Relaxed surfaces of CoNiSi2 (P21/m)

Miller indices refer to the conventional cell with roughly a = 5.1 Å, b = 3.2 Å, c = 5.8 Å, beta = 90.3°. A slab's termination, or an adsorbate's site, needn't be the most stable one. Unless it was free, the lattice is the bulk crystal's, which may come from another functional.

A (011) slab (8 Co, 8 Ni and 16 Si atoms), relaxed in r2SCAN:
32
Lattice="5.1236 0 0 -0.0352 6.5722 0 0 0 24.1725" pbc="T T F"
Si 0.887 0.714 7.231
Si 1.594 3.97 7.279
Ni 2.577 2.037 7.879
Co -0.015 5.339 7.855
Ni 2.482 5.914 8.032
Co 0.072 2.609 8.137
Si 4.168 0.675 8.74
Si 3.548 3.989 8.763
Si 1.593 2.576 9.845
Si 0.897 5.849 9.81
Co 5.082 3.938 10.513
Ni 2.594 0.62 10.564
Co 0.014 1.198 10.755
Ni 2.523 4.457 10.852
Si 3.579 2.547 11.614
Si 4.214 5.825 11.597
Si 1.509 0.952 12.558
Si 0.839 4.245 12.575
Ni 2.53 5.613 13.321
Co 5.075 2.3 13.418
Ni 2.494 2.879 13.609
Co -0.029 6.132 13.66
Si 3.495 0.923 14.327
Si 4.157 4.221 14.362
Si 0.921 2.824 15.433
Si 1.505 6.081 15.409
Co 5.017 0.89 16.036
Ni 2.572 4.157 16.14
Ni 2.512 1.461 16.293
Co 5.068 4.732 16.318
Si 4.202 2.784 16.942
Si 3.46 6.101 16.894

A (111) slab (10 Co, 10 Ni and 20 Si atoms), relaxed in r2SCAN:
40
Lattice="6.0293 0 0 1.6454 6.363 0 0 0 25.9866" pbc="T T F"
Ni 5.62 5.988 7.449
Si 1.863 0.246 7.791
Si 3.399 3.311 8.105
Si 5.846 3.872 8.058
Co 1.907 4.97 8.072
Si 5.625 0.855 8.311
Co 1.314 2.336 8.406
Ni 3.481 1.29 9.243
Ni 4.254 5.073 9.448
Si 2.029 5.515 10.188
Co 6.435 3.951 10.409
Co 5.743 1.341 10.566
Si 1.823 2.189 10.571
Si 4.285 3.069 10.559
Si 5.723 6.133 10.928
Ni 1.811 0.162 11.673
Ni 2.561 3.915 11.916
Si 6.344 4.361 12.614
Co 4.755 2.78 12.79
Si 6.059 0.981 12.857
Si 2.619 1.919 13.129
Co 3.923 0.121 13.197
Si 3.979 4.902 13.372
Ni 1.733 5.348 14.071
Ni 0.837 2.738 14.314
Si 4.6 3.13 15.059
Si 0.826 0.712 15.416
Co 2.935 1.559 15.42
Si 6.039 6.194 15.428
Co 3.889 5.312 15.577
Si 2.265 3.748 15.799
Ni 6.07 4.191 16.539
Ni 5.197 1.611 16.743
Co 1.335 0.565 17.581
Si 3.053 2.045 17.675
Co 2.387 4.294 17.915
Si 4.477 5.392 17.929
Si 6.925 5.953 17.882
Si 0.786 2.655 18.196
Ni 4.704 3.276 18.537

A (10-1) slab (6 Co, 6 Ni and 12 Si atoms), relaxed in r2SCAN:
24
Lattice="3.1782 0 0 0 7.6802 0 0 0 24.6239" pbc="T T F"
Si 0.795 3.047 7.057
Si 0.795 7.405 7.557
Co 2.384 1.387 7.678
Ni 0.795 5.177 7.895
Ni 2.384 6.838 9.213
Co 0.795 2.939 9.276
Si 2.384 4.559 9.435
Si 2.384 1.402 9.907
Si 0.795 7.15 10.842
Si 0.795 3.995 11.341
Co 2.384 5.594 11.542
Ni 0.795 1.718 11.584
Ni 2.384 3.459 13.04
Co 0.795 7.263 13.082
Si 2.384 1.182 13.283
Si 2.384 5.706 13.782
Si 0.795 3.775 14.717
Si 0.795 0.618 15.189
Co 2.384 2.238 15.348
Ni 0.795 6.019 15.411
Ni 2.384 0 16.729
Co 0.795 3.79 16.946
Si 2.384 5.452 17.067
Si 2.384 2.129 17.567

A (001) slab (12 Co, 12 Ni and 24 Si atoms), relaxed in r2SCAN:
48
Lattice="5.1236 0 0 0 6.3565 0 0 0 30.4446" pbc="T T F"
Si 3.816 0.772 7.17
Si 4.422 3.959 7.481
Ni 2.671 2.572 7.791
Ni 2.673 5.34 7.814
Co 0.037 2.096 8.315
Co 0.042 5.814 8.328
Si 1.344 3.949 8.872
Si 1.723 0.78 8.986
Si 3.57 2.329 9.892
Si 3.614 5.594 9.919
Co 5.063 3.926 10.542
Co 0.021 0.819 10.594
Ni 2.549 0.776 11.23
Ni 2.521 3.969 11.17
Si 0.907 2.389 11.916
Si 0.879 5.536 11.88
Si 4.18 3.96 12.708
Si 4.259 0.789 12.762
Ni 2.571 5.571 13.436
Ni 2.585 2.353 13.458
Co 0.017 2.445 14.076
Co 0.004 5.483 14.055
Si 1.514 0.78 14.746
Si 1.586 3.966 14.787
Si 3.565 2.384 15.646
Si 3.493 5.554 15.605
Co 5.062 0.719 16.316
Co 5.075 4.037 16.337
Ni 2.494 0.811 16.934
Ni 2.509 3.949 16.956
Si 0.82 2.375 17.629
Si 0.9 5.56 17.684
Si 4.172 0.775 18.476
Si 4.2 3.984 18.512
Ni 2.53 2.388 19.162
Ni 2.559 5.551 19.222
Co 5.059 2.345 19.797
Co 0.017 5.595 19.85
Si 1.51 0.835 20.5
Si 1.465 3.926 20.473
Si 3.357 2.384 21.405
Si 3.736 5.572 21.519
Co 5.043 1.067 22.077
Co 5.037 3.706 22.064
Ni 2.409 0.592 22.6
Ni 2.407 4.18 22.577
Si 0.657 5.561 22.911
Si 1.263 2.392 23.222
